Relaxed structures: I4/mmm La2O2Te(101) on P42/mnm ZnF2(110)

3 cells of La2O2Te(101) on 4 of ZnF2(110), with [13-1] along [1-12]; the film is strained by +1.5% and −3.3% in the plane and +0.8% along its normal. The learned potential PET-MAD placed the film on the substrate, for up to three pairs of terminations. DFT then relaxed up to 6 Å on each side of the interface, with the rest of the substrate held and the rest of the film rigid, and the same atoms of each slab alone.

The interface (96 F, 30 La, 30 O, 15 Te and 48 Zn atoms), relaxed in r2SCAN+rVV10:
219
Lattice="6.264 6.6227 0 -6.264 6.6227 0 0 0 53.76" pbc="T T F"
F -6.263 6.622 7.13
F -3.13 6.622 7.13
F 0.002 6.622 7.13
F 3.134 6.622 7.13
F -1.562 2.089 8.286
F 1.57 2.089 8.286
F -1.564 4.542 8.298
F 1.568 4.542 8.298
Zn -4.696 6.626 8.267
Zn -1.564 6.626 8.267
Zn 1.568 6.626 8.267
Zn 4.7 6.626 8.267
F -1.562 8.712 8.286
F 1.57 8.712 8.286
F -1.564 11.164 8.298
F 1.568 11.164 8.298
Zn -3.128 3.315 8.501
Zn 0.004 3.315 8.501
Zn 3.136 3.315 8.501
Zn 0.004 9.938 8.501
F 0 0.009 9.702
F -3.132 6.632 9.702
F 0 6.632 9.702
F 3.132 6.632 9.702
F 0.001 3.308 10.466
F -3.131 9.93 10.466
F 0.001 9.93 10.466
F 3.133 9.93 10.466
F -4.696 5.313 11.743
F -1.564 5.313 11.743
F 1.568 5.313 11.743
F 4.7 5.313 11.743
Zn -6.263 6.622 11.699
Zn -3.131 6.622 11.699
Zn 0.001 6.622 11.699
Zn 3.133 6.622 11.699
F -4.696 7.931 11.746
F -1.564 7.931 11.746
F 1.568 7.931 11.746
F 4.7 7.931 11.746
Zn -1.565 3.31 11.779
Zn 1.567 3.31 11.779
Zn -1.565 9.933 11.779
Zn 1.567 9.933 11.779
F -3.132 3.311 13.045
F 0 3.311 13.045
F 3.132 3.311 13.045
F 0 9.934 13.045
F 0 0 13.745
F -3.132 6.623 13.745
F 0 6.623 13.745
F 3.132 6.623 13.745
F -1.566 2.005 15.051
F 1.566 2.005 15.051
Zn -3.132 3.311 15.051
Zn 0 3.311 15.051
Zn 3.132 3.311 15.051
F -1.566 4.617 15.051
F 1.566 4.617 15.051
Zn -4.698 6.623 15.051
Zn -1.566 6.623 15.051
Zn 1.566 6.623 15.051
Zn 4.698 6.623 15.051
F -1.566 8.628 15.051
F 1.566 8.628 15.051
Zn 0 9.934 15.051
F -1.566 11.24 15.051
F 1.566 11.24 15.051
F 0 0 16.357
F -3.132 6.623 16.357
F 0 6.623 16.357
F 3.132 6.623 16.357
F -3.132 3.311 17.056
F 0 3.311 17.056
F 3.132 3.311 17.056
F 0 9.934 17.056
Zn 0 0 18.362
Zn -1.566 3.311 18.362
Zn 1.566 3.311 18.362
F -4.698 5.317 18.362
F -1.566 5.317 18.362
F 1.566 5.317 18.362
F 4.698 5.317 18.362
Zn -3.132 6.623 18.362
Zn 0 6.623 18.362
Zn 3.132 6.623 18.362
F -4.698 7.929 18.362
F -1.566 7.929 18.362
F 1.566 7.929 18.362
F 4.698 7.929 18.362
Zn -1.566 9.934 18.362
Zn 1.566 9.934 18.362
F -3.132 3.311 19.668
F 0 3.311 19.668
F 3.132 3.311 19.668
F 0 9.934 19.668
F 0 0 20.367
F -3.132 6.623 20.367
F 0 6.623 20.367
F 3.132 6.623 20.367
Zn -4.699 6.618 21.638
Zn -1.559 6.619 21.646
Zn 4.691 6.618 21.65
F -1.566 1.996 21.712
F 1.566 2.001 21.714
Zn -3.131 3.311 21.687
Zn -0.002 3.311 21.669
F -1.565 4.618 21.677
F 1.566 4.619 21.68
Zn 1.567 6.619 21.663
F -1.565 8.621 21.71
F 1.567 8.619 21.721
Zn -3.13 9.934 21.666
Zn 0 9.934 21.685
F -1.567 11.24 21.675
F 1.567 11.238 21.687
F -3.129 6.604 22.975
F -0.001 6.588 23.011
F 3.134 6.584 23.016
F -0.003 13.222 22.979
F -3.115 3.35 23.704
F 0.005 3.365 23.689
F 3.133 3.366 23.685
F -0.021 9.974 23.704
Zn 0.009 0.022 24.941
Zn -3.137 6.645 24.935
Zn -1.523 3.324 25.045
Zn 1.571 3.327 24.989
Zn -0.009 6.654 24.988
Zn 3.14 6.653 24.995
Zn -1.608 9.947 25.043
Zn 1.562 9.946 25.031
F -4.696 7.895 25.082
F -1.582 7.901 25.123
F 1.565 7.908 25.101
F 4.715 7.902 25.111
F -4.694 5.384 25.171
F -1.583 5.396 25.236
F 1.563 5.425 25.305
F 4.718 5.402 25.259
F -3.112 3.309 26.24
F -0.027 9.942 26.245
F 0.059 3.367 26.269
F 3.08 3.374 26.271
La -2.689 4.245 28.549
La 1.481 4.205 28.473
La -0.628 10.86 28.539
O -4.793 5.188 28.731
O -0.596 5.198 28.722
O 3.551 5.205 28.722
Te -0.621 1.785 29.671
Te -2.692 8.398 29.66
Te 1.477 8.428 29.683
O 1.477 4.823 30.689
O -2.695 4.864 30.74
O -0.62 11.48 30.733
La -4.793 5.971 30.966
La -0.59 5.966 30.951
La 3.545 5.968 30.951
La -2.699 3.162 32.372
La 1.475 3.156 32.364
La -0.616 9.783 32.371
O -0.605 4.29 32.683
O 3.557 4.289 32.682
O 1.473 10.914 32.687
Te -0.614 0.692 33.668
Te -2.702 7.314 33.668
Te 1.474 7.314 33.668
O -2.7 3.71 34.66
O 1.476 3.71 34.66
O -0.612 10.333 34.66
La -0.614 4.809 34.999
La 3.562 4.808 34.999
La 1.474 11.431 34.999
La 1.475 2.009 36.294
La -0.613 8.632 36.294
La 3.563 8.632 36.294
O -0.613 3.104 36.637
O -2.701 9.726 36.637
O 1.475 9.726 36.637
Te -2.702 6.121 37.624
Te 1.474 6.121 37.624
Te 5.65 6.121 37.624
O 1.476 2.516 38.616
O -0.612 9.139 38.616
O 3.564 9.139 38.616
La -0.614 3.615 38.955
La -2.702 10.238 38.955
La 1.474 10.238 38.955
La -4.789 7.438 40.25
La -0.613 7.438 40.25
La 3.563 7.438 40.25
O -0.613 1.91 40.593
O -2.701 8.533 40.593
O 1.475 8.533 40.593
Te -2.702 4.927 41.58
Te 1.474 4.927 41.58
Te -0.614 11.55 41.58
O -4.787 7.964 42.56
O -0.611 7.964 42.56
O 3.565 7.964 42.56
La -0.614 2.485 42.847
La -2.702 9.107 42.847
La 1.474 9.107 42.847
La -4.786 6.266 44.253
La -0.61 6.266 44.253
La 3.566 6.266 44.253
O -0.61 0.789 44.501
O -2.698 7.412 44.501
O 1.478 7.412 44.501
Te -2.699 3.884 45.589
Te 1.477 3.884 45.589
Te -0.611 10.506 45.589
O -4.785 7.12 46.457
O -0.609 7.12 46.457
O 3.567 7.12 46.457
La -0.61 1.454 46.615
La -2.698 8.076 46.615
La 1.478 8.076 46.615

The strained slab of I4/mmm La2O2Te(101) alone (30 La, 30 O and 15 Te atoms), relaxed in r2SCAN+rVV10:
75
Lattice="6.264 6.6227 0 -6.264 6.6227 0 0 0 32" pbc="T T F"
La -2.704 4.2 6.984
La 1.472 4.2 6.984
La -0.616 10.823 6.984
O -4.792 5.156 7.112
O -0.616 5.156 7.112
O 3.56 5.156 7.112
Te -0.616 1.819 8.071
Te -2.704 8.441 8.071
Te 1.472 8.441 8.071
O -2.704 4.883 9.092
O 1.472 4.883 9.092
O -0.616 11.506 9.092
La -4.792 6.025 9.332
La -0.616 6.025 9.332
La 3.56 6.025 9.332
La -2.704 3.186 10.755
La 1.472 3.186 10.755
La -0.616 9.808 10.755
O -0.616 4.335 11.053
O 3.56 4.335 11.053
O 1.472 10.958 11.053
Te -0.616 0.731 12.043
Te -2.704 7.354 12.043
Te 1.472 7.354 12.043
O -2.703 3.749 13.036
O 1.473 3.749 13.036
O -0.615 10.372 13.036
La -0.616 4.848 13.374
La 3.56 4.848 13.374
La 1.472 11.47 13.374
La 1.472 2.048 14.669
La -0.616 8.671 14.669
La 3.56 8.671 14.669
O -0.616 3.143 15.012
O -2.704 9.766 15.012
O 1.472 9.766 15.012
Te -2.704 6.16 15.999
Te 1.472 6.16 15.999
Te 5.648 6.16 15.999
O 1.473 2.556 16.991
O -0.615 9.178 16.991
O 3.561 9.178 16.991
La -0.616 3.654 17.33
La -2.704 10.277 17.33
La 1.472 10.277 17.33
La -4.792 7.477 18.625
La -0.616 7.477 18.625
La 3.56 7.477 18.625
O -0.616 1.95 18.968
O -2.704 8.572 18.968
O 1.472 8.572 18.968
Te -2.704 4.967 19.955
Te 1.472 4.967 19.955
Te -0.616 11.589 19.955
O -4.79 8.004 20.936
O -0.614 8.004 20.936
O 3.562 8.004 20.936
La -0.616 2.524 21.222
La -2.704 9.147 21.222
La 1.472 9.147 21.222
La -4.789 6.306 22.628
La -0.612 6.306 22.628
La 3.563 6.306 22.628
O -0.613 0.829 22.876
O -2.701 7.451 22.876
O 1.475 7.451 22.876
Te -2.702 3.923 23.964
Te 1.474 3.923 23.964
Te -0.614 10.546 23.964
O -4.788 7.159 24.833
O -0.612 7.159 24.833
O 3.564 7.159 24.833
La -0.612 1.493 24.99
La -2.7 8.116 24.99
La 1.476 8.116 24.99
